Relaxed crystal structures

CuPS3 (P42/mnm), relaxed in r2SCAN:
{"group": "P4_2/mnm", "cell": {"a": 5.318, "c": 14.904}, "sites": [["Cu", "4d", 0, 0.5, 0.25], ["P", "4e", 0, 0, 0.0957], ["S", "4f", 0.209, 0.209, 0], ["S", "8j", 0.2671, 0.2671, 0.3365]]}

LiCu2PS4 (Pmn21), relaxed in r2SCAN:
{"group": "Pmn2_1", "cell": {"a": 7.576, "b": 6.24, "c": 6.058}, "sites": [["Cu", "4b", 0.2469, 0.3198, 0.005], ["Li", "2a", 0, 0.152, 0.4935], ["P", "2a", 0, 0.8182, 0.9984], ["S", "2a", 0, 0.7964, 0.3404], ["S", "2a", 0, 0.1353, 0.8964], ["S", "4b", 0.2765, 0.3337, 0.3784]]}

LiCu2PS4 (I-42m), relaxed in r2SCAN:
{"group": "I-42m", "cell": {"a": 5.421, "c": 9.713}, "sites": [["P", "2a", 0, 0, 0], ["Li", "2b", 0, 0, 0.5], ["Cu", "4d", 0, 0.5, 0.25], ["S", "8i", 0.2201, 0.2201, 0.1237]]}

LiCu2PS4 (I-4), no spin, relaxed in r2SCAN:
{"group": "I-4", "cell": {"a": 5.19, "c": 10.488}, "sites": [["P", "2a", 0, 0, 0], ["Cu", "2b", 0, 0, 0.5], ["Cu", "2c", 0, 0.5, 0.25], ["Li", "2d", 0, 0.5, 0.75], ["S", "8g", 0.2233, 0.2366, 0.1157]]}

LiCu2PS4 (Pc), relaxed in r2SCAN:
{"group": "Pn", "cell": {"a": 7.226, "b": 6.434, "c": 6.104, "beta": 89.62}, "sites": [["Li", "2a", 0.247, 0.3246, 0.998], ["Cu", "2a", 0.7569, 0.3205, -0.001], ["Cu", "2a", 0.0049, 0.1502, 0.4901], ["P", "2a", 0.0032, 0.8258, 0.9902], ["S", "2a", 0.0097, 0.8283, 0.3291], ["S", "2a", 0.996, 0.1238, 0.8642], ["S", "2a", 0.2683, 0.3369, 0.3907], ["S", "2a", 0.7398, 0.3213, 0.3708]]}
